Relaxed structures from a DFT study of the etch step (*Si)2(*SiF)SiF + HCl(g) → (*Si)2SiClF + *SiHF (HCl breaking the Si-Si dimer bond) on Si(100)-(2×1), with one F on each dimer atom

They can include metastable forms, forms that only their symmetry keeps from distorting, and reference structures, such as a clean host or a free molecule. Many lattices were held, and may come from another functional. Learned potentials proposed many of the starting structures, and made any amorphous part.

A slab (1 Cl, 8 F, 17 H and 56 Si atoms), relaxed in r2SCAN+rVV10 with the first 32 atoms held:
82
Lattice="10.8715 0 0 0 10.8715 0 0 0 25" pbc="T T F"
H 0.806 0.806 6.004
H 6.24 0.804 6
H 1.912 1.912 6.004
H 7.35 1.914 6
H 3.523 3.523 6.004
H 8.957 3.522 6
H 4.63 4.63 6.004
H 10.068 4.632 6
H 0.804 6.24 6
H 6.241 6.241 6.004
H 1.914 7.35 6
H 7.348 7.348 6.004
H 3.522 8.957 6
H 8.959 8.959 6.004
H 4.632 10.068 6
H 10.066 10.066 6.004
Si 0 0 6.927
Si 5.436 0 6.927
Si 2.718 2.718 6.927
Si 8.154 2.718 6.927
Si 0 5.436 6.927
Si 5.436 5.436 6.927
Si 2.718 8.154 6.927
Si 8.154 8.154 6.927
Si 4.077 1.359 8.286
Si 9.513 1.359 8.286
Si 1.359 4.077 8.286
Si 6.795 4.077 8.286
Si 4.077 6.795 8.286
Si 9.513 6.795 8.286
Si 1.359 9.513 8.286
Si 6.795 9.513 8.286
Si 8.134 0.023 9.641
Si 5.455 2.7 9.642
Si 10.848 2.739 9.64
Si 8.172 5.416 9.643
Si 2.7 5.456 9.642
Si 0.023 8.133 9.641
Si 5.417 8.17 9.642
Si 2.738 10.849 9.641
Si 1.355 1.358 10.921
Si 4.08 4.081 10.931
Si 6.792 6.791 10.933
Si 9.515 9.514 10.922
Si 6.796 1.365 11.068
Si 9.509 4.076 11.07
Si 1.362 6.795 11.07
Si 4.077 9.507 11.068
Si 2.713 2.717 12.241
Si 8.157 8.156 12.244
Si 0 0.001 12.252
Si 5.437 5.433 12.272
Si 5.437 10.87 12.449
Si 8.148 2.725 12.471
Si 10.87 5.437 12.457
Si 2.723 8.147 12.469
Si 9.568 1.303 13.724
Si 4.015 1.415 13.701
Si 1.415 4.017 13.714
Si 4.138 6.734 13.749
Si 9.452 6.855 13.717
Si 6.856 9.457 13.709
Si 1.303 9.569 13.722
Si 6.736 4.138 13.756
Si 2.218 0.506 14.917
Si 0.506 2.214 14.92
Si 4.928 3.192 14.938
Si 3.215 4.917 14.934
Si 7.659 5.953 14.949
Si 5.94 7.675 14.942
Si 10.369 8.656 14.92
Si 8.656 10.368 14.922
F 2.609 0.13 16.426
F 0.127 2.605 16.429
F 5.308 2.671 16.404
F 2.741 5.312 16.425
F 8.149 5.554 16.425
F 5.522 8.2 16.397
F 10.761 8.263 16.426
F 8.268 10.753 16.429
Cl 5.552 5.443 17.905
H 4.297 5.659 18.054

A slab (1 Cl, 8 F, 17 H and 56 Si atoms), relaxed in r2SCAN+rVV10 with the first 32 atoms held:
82
Lattice="10.8715 0 0 0 10.8715 0 0 0 25" pbc="T T F"
H 0.806 0.806 6.004
H 6.24 0.804 6
H 1.912 1.912 6.004
H 7.35 1.914 6
H 3.523 3.523 6.004
H 8.957 3.522 6
H 4.63 4.63 6.004
H 10.068 4.632 6
H 0.804 6.24 6
H 6.241 6.241 6.004
H 1.914 7.35 6
H 7.348 7.348 6.004
H 3.522 8.957 6
H 8.959 8.959 6.004
H 4.632 10.068 6
H 10.066 10.066 6.004
Si 0 0 6.927
Si 5.436 0 6.927
Si 2.718 2.718 6.927
Si 8.154 2.718 6.927
Si 0 5.436 6.927
Si 5.436 5.436 6.927
Si 2.718 8.154 6.927
Si 8.154 8.154 6.927
Si 4.077 1.359 8.286
Si 9.513 1.359 8.286
Si 1.359 4.077 8.286
Si 6.795 4.077 8.286
Si 4.077 6.795 8.286
Si 9.513 6.795 8.286
Si 1.359 9.513 8.286
Si 6.795 9.513 8.286
Si 8.13 0.02 9.64
Si 5.454 2.697 9.643
Si 10.854 2.738 9.643
Si 8.178 5.414 9.64
Si 2.698 5.453 9.642
Si 0.02 8.13 9.64
Si 5.416 8.176 9.641
Si 2.737 10.855 9.642
Si 1.363 1.364 10.932
Si 4.073 4.073 10.931
Si 6.8 6.797 10.919
Si 9.509 9.509 10.919
Si 6.793 1.36 11.07
Si 9.516 4.076 11.071
Si 1.358 6.788 11.068
Si 4.077 9.518 11.067
Si 5.442 5.437 12.237
Si 10.867 10.868 12.238
Si 2.717 2.721 12.273
Si 8.154 8.153 12.25
Si 2.717 8.154 12.447
Si 5.431 0.008 12.466
Si 8.156 2.716 12.459
Si 0.006 5.427 12.471
Si 9.575 1.296 13.713
Si 4.015 1.42 13.75
Si 6.737 4.138 13.713
Si 4.14 6.738 13.698
Si 9.456 6.85 13.722
Si 6.85 9.457 13.719
Si 1.296 9.569 13.703
Si 1.418 4.015 13.758
Si 2.213 0.474 14.94
Si 0.493 2.198 14.949
Si 4.939 3.238 14.935
Si 3.226 4.963 14.938
Si 7.647 5.941 14.919
Si 5.935 7.65 14.914
Si 10.37 8.658 14.919
Si 8.657 10.368 14.918
F 10.865 2.598 16.421
F 5.422 2.843 16.423
F 2.844 5.496 16.399
F 8.027 5.551 16.429
F 5.544 8.032 16.422
F 10.763 8.275 16.426
F 2.636 10.811 16.39
F 8.264 10.764 16.423
Cl 2.606 2.72 17.856
H 3.848 2.44 17.997

A slab (1 Cl, 8 F, 17 H and 56 Si atoms), relaxed in r2SCAN+rVV10 with the first 32 atoms held:
82
Lattice="10.8715 0 0 0 10.8715 0 0 0 25" pbc="T T F"
H 0.806 0.806 6.004
H 6.24 0.804 6
H 1.912 1.912 6.004
H 7.35 1.914 6
H 3.523 3.523 6.004
H 8.957 3.522 6
H 4.63 4.63 6.004
H 10.068 4.632 6
H 0.804 6.24 6
H 6.241 6.241 6.004
H 1.914 7.35 6
H 7.348 7.348 6.004
H 3.522 8.957 6
H 8.959 8.959 6.004
H 4.632 10.068 6
H 10.066 10.066 6.004
Si 0 0 6.927
Si 5.436 0 6.927
Si 2.718 2.718 6.927
Si 8.154 2.718 6.927
Si 0 5.436 6.927
Si 5.436 5.436 6.927
Si 2.718 8.154 6.927
Si 8.154 8.154 6.927
Si 4.077 1.359 8.286
Si 9.513 1.359 8.286
Si 1.359 4.077 8.286
Si 6.795 4.077 8.286
Si 4.077 6.795 8.286
Si 9.513 6.795 8.286
Si 1.359 9.513 8.286
Si 6.795 9.513 8.286
Si 8.134 0.023 9.641
Si 5.456 2.7 9.642
Si 10.849 2.738 9.641
Si 8.173 5.415 9.643
Si 2.7 5.455 9.643
Si 0.023 8.133 9.641
Si 5.417 8.17 9.642
Si 2.738 10.849 9.641
Si 1.356 1.357 10.921
Si 4.08 4.079 10.932
Si 6.793 6.791 10.932
Si 9.515 9.514 10.921
Si 6.796 1.364 11.069
Si 9.51 4.076 11.071
Si 1.362 6.794 11.069
Si 4.077 9.507 11.068
Si 2.714 2.715 12.243
Si 8.158 8.156 12.243
Si 0 0 12.251
Si 5.44 5.431 12.27
Si 8.149 2.724 12.472
Si 0 5.435 12.458
Si 2.724 8.146 12.468
Si 5.437 10.87 12.45
Si 9.57 1.302 13.724
Si 4.016 1.413 13.705
Si 1.417 4.015 13.717
Si 4.14 6.732 13.746
Si 9.453 6.854 13.715
Si 6.857 9.455 13.708
Si 1.303 9.567 13.72
Si 6.737 4.138 13.757
Si 2.219 0.499 14.918
Si 0.507 2.21 14.923
Si 4.931 3.192 14.941
Si 3.217 4.917 14.935
Si 5.941 7.674 14.942
Si 10.368 8.655 14.919
Si 8.656 10.366 14.921
Si 7.663 5.951 14.951
F 2.61 0.109 16.424
F 0.126 2.602 16.431
F 5.316 2.669 16.405
F 2.742 5.324 16.423
F 8.165 5.549 16.421
F 5.513 8.201 16.394
F 10.761 8.261 16.425
F 8.266 10.75 16.428
Cl 5.543 5.445 17.901
H 4.317 5.806 17.993

A slab (1 Cl, 8 F, 17 H and 56 Si atoms), relaxed in r2SCAN+rVV10 with the first 32 atoms held:
82
Lattice="10.8715 0 0 0 10.8715 0 0 0 25" pbc="T T F"
H 0.806 0.806 6.004
H 6.24 0.804 6
H 1.912 1.912 6.004
H 7.35 1.914 6
H 3.523 3.523 6.004
H 8.958 3.522 6
H 4.63 4.63 6.004
H 10.068 4.632 6
H 0.804 6.24 6
H 6.241 6.241 6.004
H 7.348 7.348 6.004
H 1.914 7.35 6
H 3.522 8.958 6
H 8.959 8.959 6.004
H 4.632 10.068 6
H 10.066 10.066 6.004
Si 0 0 6.927
Si 5.436 0 6.927
Si 2.718 2.718 6.927
Si 8.154 2.718 6.927
Si 0 5.436 6.927
Si 5.436 5.436 6.927
Si 2.718 8.154 6.927
Si 8.154 8.154 6.927
Si 4.077 1.359 8.286
Si 9.513 1.359 8.286
Si 1.359 4.077 8.286
Si 6.795 4.077 8.286
Si 4.077 6.795 8.286
Si 9.513 6.795 8.286
Si 1.359 9.513 8.286
Si 6.795 9.513 8.286
Si 8.136 0.018 9.645
Si 5.46 2.694 9.642
Si 10.866 2.732 9.641
Si 8.16 5.422 9.639
Si 2.694 5.46 9.641
Si 0.018 8.136 9.644
Si 5.423 8.161 9.64
Si 2.732 10.866 9.639
Si 4.076 4.077 10.918
Si 9.512 9.512 10.937
Si 1.377 1.375 10.958
Si 9.511 4.076 11.031
Si 6.78 6.778 10.957
Si 4.079 9.515 11.032
Si 6.797 1.358 11.072
Si 1.358 6.797 11.07
Si 0.008 0.006 12.261
Si 2.752 2.749 12.29
Si 5.406 5.403 12.288
Si 8.148 8.145 12.262
Si 8.178 2.729 12.437
Si 10.845 5.427 12.432
Si 2.728 8.181 12.432
Si 5.427 10.85 12.438
Si 9.565 1.3 13.724
Si 4.025 1.389 13.722
Si 1.372 4.012 13.712
Si 6.765 4.129 13.72
Si 4.142 6.78 13.711
Si 9.461 6.849 13.727
Si 6.854 9.461 13.725
Si 1.304 9.564 13.725
Si 2.213 0.492 14.935
Si 0.491 2.203 14.939
Si 7.66 5.94 14.935
Si 5.951 7.662 14.94
Si 10.362 8.664 14.918
Si 8.669 10.357 14.92
Si 5.592 2.563 15.025
Si 2.581 5.572 14.978
F 6.711 1.443 15.366
F 1.48 6.675 15.39
H 5.117 3.039 16.334
F 2.615 0.116 16.442
F 0.111 2.61 16.444
F 8.035 5.534 16.442
F 5.542 8.041 16.444
F 10.651 8.377 16.467
F 8.393 10.635 16.473
Cl 3.272 4.877 16.767
